Relaxed point defects in CaAu3Nb5Ta6O30 (R3)

Each is one defect in a periodic cell, named by the atoms that it adds and removes. Nearby atoms may have rearranged, and its site needn't be the most stable one. Unless it was free, the lattice is the bulk crystal's, which may come from another functional.

Au in place of one O atom (Au10Ca3Nb15O89Ta18, charge +1), loosely relaxed in r2SCAN:
135
Lattice="-9.377 -5.4138 0 0 -10.8276 0 -3.1257 1.8046 16.4841" pbc="T T T"
O -8.608 -15.024 0.017
Nb -7.362 -12.74 0.006
O -8.568 -6.861 0.034
Nb -7.071 -5.448 0.122
O -9.357 -9.107 0.431
O -3.044 -8.973 0.394
O -6.277 -3.574 0.461
O -3.758 -11.229 1.926
O -7.088 -8.465 1.893
O -0.881 -8.524 1.886
O -4.7 -7.31 1.94
O -4.028 -3.076 1.884
O -7.853 -12.72 1.988
O -6.903 -5.829 2.028
O -0.682 -5.819 1.962
O -1.611 -1.943 1.955
Au -7.807 -9.885 3.142
Nb -9.484 -12.749 3.227
Au -6.266 -12.577 3.234
Au -4.648 -9.944 3.217
Au -1.563 -9.925 3.184
Au -9.392 -7.208 3.203
Au -3.13 -7.179 3.223
Au -4.703 -4.489 3.184
Au -1.57 -4.511 3.226
Nb -6.2 -7.394 3.319
Au -7.787 -4.498 3.277
Nb -3.196 -1.909 3.261
O -8.505 -11.283 4.436
O -2.272 -0.504 4.45
O -8.675 -14.003 4.525
O -4.725 -12.488 4.544
O -7.803 -7.091 4.46
O -1.58 -7.084 4.529
O -5.358 -5.935 4.461
O -2.44 -3.219 4.526
O -5.489 -8.701 4.584
O -9.372 -5.403 5.969
O -3.154 -5.415 6.08
O -6.257 -10.801 6.162
Ta -8.308 -10.827 6.365
O -8.134 -8.964 6.36
O -6.972 -13.289 6.46
O -10.282 -10.41 6.489
O -3.733 -10.212 6.466
O -1.431 -8.995 6.488
O -10.262 -7.552 6.494
O -3.881 -7.576 6.534
Ta -8.272 -7.002 6.486
Ta -5.119 -5.676 6.532
O -7.073 -5.059 6.481
O -4.632 -3.659 6.477
Ta -8.574 -3.632 6.53
Ta -5.241 -1.736 6.535
Ta -1.927 -0.198 6.487
Ta -5.2 -9.064 6.586
O -6.277 -7.325 6.649
Ta -1.917 -6.962 6.572
Ta -2.411 -3.583 6.56
O -9.301 -12.57 6.655
O -3.217 -1.748 6.669
O -7.958 -10.988 8.288
O -5.557 -9.25 8.414
O -8.317 -6.762 8.361
O -2.034 -6.804 8.437
O -4.885 -5.623 8.4
O -8.734 -3.759 8.41
O -2.52 -3.788 8.413
O -5.233 -1.368 8.395
O -1.724 -0.22 8.38
Ta -8.17 -11.005 10.114
O -9.988 -10.19 10.137
O -6.171 -7.156 10.1
O -3.131 -1.876 10.084
O -9.435 -12.54 10.207
O -7.676 -8.97 10.228
Ta -8.156 -6.978 10.244
O -10.874 -14.482 10.311
O -3.956 -10.477 10.335
Ta -5.443 -9.031 10.315
O -3.847 -7.873 10.346
O -10.119 -7.57 10.303
Ta -2.109 -7.179 10.316
Ta -5.161 -5.394 10.294
O -7.128 -4.968 10.314
Ta -8.601 -3.558 10.297
Ta -2.075 -3.62 10.273
O -7.125 -2.126 10.298
Ta -5.114 -1.576 10.288
Ta -1.986 -0.236 10.268
O -4.956 -3.532 10.356
O -3.119 -5.392 10.621
O -6.284 -10.823 10.824
O -9.38 -5.4 10.75
O -5.21 -5.849 12.237
O -2.445 -3.39 12.229
O -11.105 -12.435 12.27
O -5.571 -8.728 12.287
O -7.89 -7.022 12.256
O -11.488 -5.936 12.259
O -8.761 -3.304 12.286
O -4.756 -1.605 12.288
Au -8.815 -10.238 12.717
Nb -6.244 -7.174 13.268
Nb -3.113 -1.848 13.278
Nb -9.553 -12.792 13.423
Ca -9.384 -5.448 13.366
Ca -3.133 -5.387 13.377
Ca -6.048 -10.762 13.463
O -10.831 -7.04 14.503
O -4.573 -6.945 14.518
O -7.234 -5.893 14.511
O -7.811 -1.65 14.453
O -10.539 -11.415 14.636
O -6.783 -8.645 14.552
O -10.119 -3.353 14.566
O -3.689 -3.35 14.57
O -4.035 -0.549 14.555
O -6.232 -10.818 15.919
O -9.384 -5.412 15.987
O -3.152 -5.408 16.202
Nb -7.466 -1.585 16.337
O -8.511 -10.433 16.388
O -4.701 -9.088 16.449
Nb -7.049 -8.978 16.437
O -8.513 -7.606 16.448
Nb -4.193 -7.189 16.362
Nb -10.521 -7.072 16.382
Nb -7.403 -5.589 16.409
O -5.617 -4.778 16.437
Nb -4.106 -3.614 16.447
O -5.488 -2.154 16.438
O -10.713 -9.018 16.459
O -7.948 -3.584 16.453
Nb -4.241 -0.258 16.46

Au in place of one O atom (Au10Ca3Nb15O89Ta18, charge +3), loosely relaxed in r2SCAN:
135
Lattice="-9.377 -5.4138 0 0 -10.8276 0 -3.1257 1.8046 16.4841" pbc="T T T"
Nb -7.367 -12.666 0.034
O -7.621 -10.785 0.006
Nb -1.148 -2.049 0.009
O -8.585 -6.847 0.063
Nb -7.133 -5.438 0.163
O -6.304 -14.394 0.318
O -9.36 -9.079 0.431
O -3.076 -8.986 0.415
O -4.043 -3.085 1.819
O -3.753 -11.247 1.924
O -0.863 -8.521 1.875
O -7.068 -8.427 1.908
O -4.676 -7.27 1.93
O -0.628 -5.827 1.929
O -7.819 -12.732 1.954
O -6.865 -5.8 2.025
O -1.626 -1.972 1.969
Au -7.78 -9.873 3.122
Nb -9.527 -12.736 3.235
Au -6.252 -12.601 3.242
Au -4.632 -9.955 3.213
Au -1.549 -9.942 3.166
Au -9.389 -7.213 3.197
Au -3.113 -7.171 3.226
Au -4.687 -4.483 3.155
Au -1.552 -4.529 3.199
Nb -6.145 -7.394 3.341
Au -7.767 -4.482 3.262
Nb -3.246 -1.919 3.26
O -8.486 -11.286 4.39
O -7.776 -7.077 4.427
O -2.281 -0.528 4.428
O -8.658 -13.991 4.502
O -1.577 -7.106 4.547
O -5.318 -5.921 4.465
O -2.438 -3.246 4.513
O -4.728 -12.511 4.576
O -5.454 -8.715 4.591
O -9.359 -5.402 5.936
O -3.133 -5.438 6.109
O -6.256 -10.817 6.192
Ta -8.303 -10.819 6.296
O -8.122 -8.963 6.305
O -10.265 -10.419 6.445
O -3.723 -10.237 6.448
O -6.934 -13.326 6.46
O -1.412 -9.001 6.497
O -10.245 -7.55 6.459
Ta -8.255 -6.999 6.451
O -7.061 -5.077 6.479
O -4.584 -3.673 6.531
Ta -8.551 -3.639 6.496
Ta -2.389 -3.593 6.543
Ta -1.913 -0.207 6.463
O -9.267 -12.573 6.625
Ta -5.179 -9.075 6.599
O -3.855 -7.596 6.581
O -6.258 -7.338 6.64
Ta -1.892 -6.978 6.619
Ta -5.096 -5.693 6.551
Ta -5.221 -1.746 6.573
O -3.193 -1.77 6.705
O -8.055 -10.952 8.277
O -8.307 -6.783 8.337
O -5.55 -9.28 8.425
O -4.86 -5.634 8.418
O -2.305 -3.844 8.44
O -8.725 -3.728 8.397
O -5.241 -1.356 8.427
O -1.723 -0.23 8.365
O -1.961 -6.812 8.485
Ta -8.135 -10.995 10.067
O -6.158 -7.16 10.101
O -3.133 -1.896 10.079
O -7.63 -8.987 10.215
Ta -8.131 -6.953 10.212
Ta -1.976 -0.235 10.241
O -10.851 -14.492 10.283
O -9.437 -12.482 10.307
O -3.982 -10.504 10.34
Ta -5.46 -9.05 10.322
O -10.113 -7.557 10.273
Ta -5.147 -5.395 10.303
O -7.12 -4.969 10.29
Ta -2.086 -3.563 10.301
Ta -8.605 -3.548 10.26
O -7.131 -2.119 10.257
Ta -5.127 -1.584 10.321
O -3.86 -7.891 10.351
Ta -2.133 -7.218 10.37
O -4.944 -3.534 10.38
O -3.053 -5.387 10.613
O -9.815 -10.074 10.704
O -9.366 -5.397 10.722
O -6.337 -10.843 10.922
O -7.905 -7.047 12.23
O -11.481 -5.944 12.232
O -5.218 -5.87 12.229
O -2.515 -3.356 12.243
O -11.163 -12.567 12.337
O -5.571 -8.744 12.296
O -8.733 -3.336 12.291
O -4.768 -1.588 12.302
Au -9.654 -10.184 12.769
Nb -6.272 -7.206 13.259
Ca -9.374 -5.52 13.329
Nb -3.131 -1.782 13.313
Ca -3.247 -5.388 13.445
Nb -9.583 -12.95 13.465
Ca -6.057 -10.75 13.497
O -7.869 -1.513 14.344
O -10.333 -11.168 14.468
O -6.855 -8.683 14.528
O -10.827 -7.011 14.516
O -4.636 -6.97 14.515
O -7.258 -5.91 14.505
O -10.197 -3.453 14.549
O -3.684 -3.319 14.569
O -4.042 -0.504 14.564
O -6.249 -10.83 15.917
O -9.379 -5.366 16.041
O -3.102 -5.425 16.058
Nb -7.472 -1.604 16.307
O -11.771 -13.223 16.448
O -8.532 -10.388 16.426
O -4.727 -9.076 16.448
Nb -7.083 -8.976 16.43
O -8.535 -7.584 16.439
Nb -4.236 -7.163 16.361
Nb -10.527 -7.007 16.403
Nb -7.386 -5.584 16.397
O -5.541 -4.863 16.432
O -7.852 -3.551 16.366
Nb -4.087 -3.6 16.433
O -5.478 -2.178 16.395

Au in place of one Ca atom (Au10Ca2Nb15O90Ta18, charge +1), loosely relaxed in r2SCAN:
135
Lattice="-9.377 -5.4138 0 0 -10.8276 0 -3.1257 1.8046 16.4841" pbc="T T T"
Nb -7.428 -12.896 0.038
O -4.622 -5.406 0.023
Nb -4.136 -7.317 0.146
O -3.117 -9.085 0.352
O -6.204 -3.673 0.442
O -9.365 -9.059 0.502
O -3.801 -11.236 1.864
O -0.837 -8.575 1.887
O -6.863 -5.86 1.903
O -0.664 -5.875 1.917
O -1.582 -1.909 1.939
O -7.86 -12.849 1.971
O -7.112 -8.533 1.964
O -4.696 -7.399 2.024
O -3.97 -3.073 1.955
Au -6.269 -12.673 3.218
Au -7.802 -9.965 3.203
Au -4.674 -9.955 3.177
Au -1.54 -9.949 3.208
Au -9.405 -7.203 3.217
Au -7.771 -4.557 3.165
Au -4.664 -4.514 3.205
Au -1.553 -4.54 3.171
Nb -3.159 -1.721 3.246
Nb -9.523 -12.583 3.274
Nb -6.42 -7.252 3.32
Au -3.133 -7.279 3.287
O -8.692 -14.1 4.443
O -5.369 -5.953 4.442
O -2.412 -3.203 4.431
O -4.701 -12.514 4.494
O -8.51 -11.372 4.48
O -5.57 -8.651 4.469
O -2.234 -0.472 4.543
O -1.59 -7.159 4.565
O -7.911 -7.124 4.582
O -6.29 -10.813 6.046
O -3.134 -5.422 5.989
O -9.396 -5.403 6.162
O -7.02 -12.983 6.438
O -6.872 -4.784 6.382
Ta -8.348 -3.63 6.413
Ta -8.252 -11.079 6.52
O -10.208 -10.484 6.468
O -4.041 -10.395 6.487
O -7.779 -9.078 6.495
Ta -5.528 -8.986 6.515
O -1.864 -8.954 6.51
O -10.118 -7.879 6.477
O -4.019 -7.564 6.5
Ta -5.068 -5.603 6.497
O -4.567 -3.586 6.464
Ta -2.356 -3.627 6.488
Ta -5.061 -1.544 6.534
Ta -2.052 0.011 6.533
O -9.404 -12.722 6.638
Ta -8.396 -7.16 6.573
O -6.359 -7.157 6.639
Ta -2.021 -6.985 6.601
O -3.076 -1.753 6.642
O -8.666 -3.769 8.298
O -8.018 -11.071 8.401
O -5.674 -9.165 8.393
O -8.342 -6.786 8.42
O -2.085 -6.739 8.446
O -4.869 -5.627 8.375
O -2.446 -3.815 8.368
O -5.217 -1.354 8.383
O -1.757 -0.22 8.366
O -3.127 -1.784 10.022
O -9.421 -12.651 10.12
O -6.322 -7.155 10.138
Ta -8.384 -3.568 10.143
O -11.24 -14.435 10.297
Ta -8.31 -10.931 10.275
O -4.024 -10.409 10.297
O -10.119 -10.264 10.335
Ta -5.479 -9 10.272
O -4.016 -7.614 10.328
Ta -2.067 -7.14 10.33
Ta -8.314 -6.994 10.298
Ta -5.085 -5.546 10.276
O -6.957 -4.855 10.305
O -4.643 -3.587 10.32
Ta -2.277 -3.593 10.264
O -6.993 -2.221 10.29
Ta -5.101 -1.587 10.3
Ta -2.028 -0.122 10.27
O -7.825 -8.967 10.406
O -10.163 -7.64 10.375
O -9.405 -5.314 10.478
O -6.318 -10.796 10.738
O -3.105 -5.41 10.708
O -8.907 -3.402 12.132
O -11.538 -5.881 12.204
O -2.5 -3.337 12.247
O -11.05 -12.41 12.275
O -8.368 -11.347 12.26
O -5.668 -8.714 12.276
O -7.861 -6.539 12.299
O -5.197 -5.875 12.275
O -4.79 -1.567 12.256
Nb -3.076 -1.763 13.23
Nb -9.383 -12.561 13.313
Nb -6.17 -7.201 13.32
Ca -6.226 -10.837 13.388
Ca -3.116 -5.39 13.372
Au -8.499 -4.918 13.391
O -10.346 -11.45 14.545
O -6.9 -8.745 14.507
O -10.943 -7.088 14.549
O -4.686 -6.98 14.541
O -9.554 -3.524 14.485
O -3.789 -3.355 14.489
O -7.707 -1.578 14.522
O -4.114 -0.536 14.529
O -7.367 -6.025 14.661
O -3.131 -5.514 15.989
O -6.223 -10.769 16.063
O -9.275 -5.495 16.237
O -11.589 -13.124 16.341
Nb -3.917 -3.608 16.336
O -8.617 -10.507 16.421
O -4.422 -9.078 16.406
Nb -7.285 -9.004 16.366
Nb -10.573 -7.053 16.374
O -11.62 -5.072 16.408
Nb -10.112 -3.678 16.442
O -5.414 -2.193 16.439
Nb -7.36 -1.599 16.426
Nb -4.224 -0.243 16.413
O -11.059 -9.103 16.46
O -8.767 -7.876 16.454
Nb -4.219 -7.215 16.453
O -5.447 -4.894 16.478

Au in place of one Ca atom (Au10Ca2Nb15O90Ta18, charge -1), loosely relaxed in r2SCAN:
135
Lattice="-9.377 -5.4138 0 0 -10.8276 0 -3.1257 1.8046 16.4841" pbc="T T T"
O -8.565 -14.777 0.026
O -7.557 -10.872 0.036
O -1.619 -10.773 0.02
Nb -7.361 -9.002 0.05
O -2.35 -6.867 0.018
Nb -1.132 -8.763 0.057
O -9.396 -9.034 0.369
O -3.114 -9.024 0.507
O -6.257 -3.612 0.525
O -4.714 -7.338 1.939
O -0.683 -5.801 1.892
O -1.565 -1.965 1.91
O -7.841 -12.732 1.961
O -3.773 -11.269 1.984
O -7.126 -8.513 1.968
O -0.884 -8.449 2.034
O -6.969 -5.84 1.95
O -3.98 -3.11 1.964
Au -6.262 -12.647 3.223
Au -4.687 -9.949 3.229
Au -9.38 -7.249 3.199
Au -3.144 -7.236 3.211
Au -7.851 -4.522 3.212
Au -4.683 -4.506 3.234
Au -1.563 -4.537 3.206
Nb -9.29 -12.465 3.258
Au -7.809 -9.896 3.277
Au -1.547 -9.919 3.258
Nb -6.153 -7.096 3.265
Nb -3.082 -1.828 3.262
O -8.706 -14.003 4.473
O -5.581 -8.622 4.471
O -7.808 -7.114 4.477
O -1.586 -7.081 4.507
O -2.409 -3.27 4.544
O -4.679 -1.743 4.484
O -2.233 -0.529 4.511
O -8.508 -11.266 4.584
O -5.352 -5.86 4.584
O -6.24 -10.823 6.009
O -9.377 -5.41 6.047
O -3.126 -5.395 6.164
O -3.831 -7.888 6.426
O -7.114 -12.971 6.487
O -3.934 -10.49 6.477
O -9.975 -10.205 6.536
O -1.489 -9.08 6.466
O -7.674 -8.995 6.499
Ta -5.441 -9.042 6.514
O -10.115 -7.576 6.484
Ta -2.092 -7.168 6.473
Ta -8.148 -6.97 6.504
O -7.126 -4.993 6.484
Ta -8.618 -3.569 6.496
Ta -2.074 -3.645 6.527
O -4.963 -3.544 6.513
Ta -5.102 -1.566 6.534
Ta -1.958 -0.258 6.543
Ta -8.152 -11.021 6.615
Ta -5.143 -5.4 6.561
O -9.445 -12.575 6.68
O -6.166 -7.165 6.661
O -3.123 -1.895 6.658
O -2.079 -6.804 8.347
O -5.549 -9.213 8.386
O -8.297 -6.798 8.39
O -4.839 -5.665 8.397
O -8.712 -3.792 8.372
O -2.475 -3.796 8.37
O -5.227 -1.355 8.393
O -1.727 -0.238 8.396
O -7.909 -11.029 8.453
O -9.316 -12.579 10.053
O -6.26 -7.301 10.111
O -3.217 -1.751 10.057
Ta -11.301 -12.401 10.235
O -10.83 -14.408 10.303
Ta -8.318 -10.83 10.34
O -10.264 -10.392 10.295
O -3.752 -10.213 10.285
O -8.099 -8.964 10.329
Ta -5.208 -9.045 10.276
O -10.258 -7.576 10.316
O -3.869 -7.591 10.297
Ta -8.253 -7.016 10.284
Ta -11.316 -5.586 10.321
Ta -5.126 -5.645 10.285
O -7.049 -5.044 10.311
O -4.651 -3.656 10.294
Ta -8.56 -3.635 10.278
Ta -2.377 -3.557 10.263
O -6.979 -2.445 10.303
Ta -5.235 -1.742 10.283
O -6.255 -10.797 10.626
O -9.368 -5.418 10.742
O -3.139 -5.404 10.7
O -11.009 -12.378 12.243
O -11.674 -5.882 12.237
O -2.574 -3.326 12.248
O -8.688 -3.248 12.221
O -4.881 -1.589 12.243
O -8.341 -11.244 12.256
O -5.509 -8.81 12.25
O -7.773 -7.109 12.263
O -5.173 -5.933 12.264
Nb -9.369 -12.675 13.239
Nb -6.072 -7.277 13.337
Nb -3.207 -1.771 13.265
Ca -6.274 -10.835 13.382
Au -9.408 -7.153 13.444
Ca -3.091 -5.385 13.378
O -10.377 -11.247 14.517
O -3.821 -3.354 14.524
O -7.769 -1.555 14.528
O -6.776 -8.787 14.554
O -11.047 -7.053 14.624
O -4.552 -7.012 14.578
O -7.095 -5.992 14.552
O -10.045 -3.164 14.558
O -4.197 -0.529 14.55
O -9.446 -5.482 16.119
O -3.112 -5.327 16.103
O -6.184 -0.048 16.121
Nb -7.446 -5.672 16.344
Nb -10.48 -11.051 16.38
O -11.773 -4.779 16.402
Nb -10.167 -3.592 16.369
O -7.954 -3.641 16.413
Nb -4.167 -3.561 16.384
O -5.651 -2.42 16.435
Nb -7.471 -1.618 16.412
Nb -4.145 -0.063 16.424
O -8.505 -10.464 16.469
Nb -6.998 -9.032 16.454
O -8.482 -7.642 16.453
